Relaxed crystal structures

Ti3Se2S4 (P3m1), relaxed in r2SCAN+rVV10:
{"group": "P3m1", "cell": {"a": 3.452, "c": 17.617}, "sites": [["Ti", "1a", 0, 0, 0], ["Ti", "1a", 0, 0, 0.3212], ["Ti", "1a", 0, 0, 0.6595], ["Se", "1b", "1/3", "2/3", 0.412], ["Se", "1b", "1/3", "2/3", 0.7502], ["S", "1b", "1/3", "2/3", 0.079], ["S", "1c", "2/3", "1/3", 0.2451], ["S", "1c", "2/3", "1/3", 0.5831], ["S", "1c", "2/3", "1/3", 0.9211]]}

Li5Ti8O16 (P1), relaxed in r2SCAN+rVV10:
{"group": "P1", "cell": {"a": 5.235, "b": 7.559, "c": 7.766, "alpha": 93.82, "beta": 105.61, "gamma": 108.52}, "sites": [["Li", "1a", 0, 0, 0], ["Li", "1a", 0.0044, 0.4963, 0.4911], ["Li", "1a", 0.0749, 0.8494, 0.5873], ["Li", "1a", 0.5072, 0.4985, 0.9987], ["Li", "1a", 0.5537, 0.3348, 0.5883], ["Ti", "1a", 0.0057, 0.1124, 0.3507], ["Ti", "1a", 0.0406, 0.6132, 0.8746], ["Ti", "1a", 0.0371, 0.2235, 0.7212], ["Ti", "1a", 0.0608, 0.728, 0.2248], ["Ti", "1a", 0.5128, 0.6162, 0.3497], ["Ti", "1a", 0.5355, 0.1126, 0.8747], ["Ti", "1a", 0.5495, 0.2201, 0.225], ["Ti", "1a", 0.5494, 0.7289, 0.7187], ["O", "1a", 0.2519, 0.9949, 0.2339], ["O", "1a", 0.2597, 0.1191, 0.6192], ["O", "1a", 0.2642, 0.4936, 0.7406], ["O", "1a", 0.2814, 0.6116, 0.1069], ["O", "1a", 0.2943, 0.7223, 0.4767], ["O", "1a", 0.3022, 0.2233, 0.9677], ["O", "1a", 0.3051, 0.8445, 0.8348], ["O", "1a", 0.3107, 0.3476, 0.353], ["O", "1a", 0.7615, 0.4939, 0.2413], ["O", "1a", 0.7696, 0.9931, 0.7489], ["O", "1a", 0.7726, 0.6163, 0.6143], ["O", "1a", 0.7753, 0.1092, 0.1078], ["O", "1a", 0.8012, 0.3454, 0.8367], ["O", "1a", 0.8043, 0.7208, 0.9666], ["O", "1a", 0.8011, 0.2326, 0.4782], ["O", "1a", 0.8188, 0.8451, 0.3504]]}

La3Ti4O12 (Amm2), relaxed in r2SCAN+rVV10:
{"group": "Amm2", "cell": {"a": 7.766, "b": 7.696, "c": 7.817}, "sites": [["La", "2a", 0, 0, 0.0061], ["La", "2a", 0, 0, 0.5], ["La", "2b", 0.5, 0, 0.4938], ["Ti", "8f", 0.2587, 0.2493, 0.7509], ["O", "4c", 0.1994, 0, 0.7609], ["O", "4c", 0.2778, 0, 0.2515], ["O", "4d", 0, 0.2103, 0.2484], ["O", "4e", 0.5, 0.2115, 0.7489], ["O", "8f", 0.2414, 0.23, 0.5025]]}

Ca3YTi4O12 (Im-3m), relaxed in r2SCAN+rVV10:
{"group": "Im-3m", "cell": {"a": 7.693}, "sites": [["Y", "2a", 0, 0, 0], ["Ca", "6b", 0, 0.5, 0.5], ["Ti", "8c", 0.25, 0.25, 0.25], ["O", "24h", 0, 0.2461, 0.2461]]}
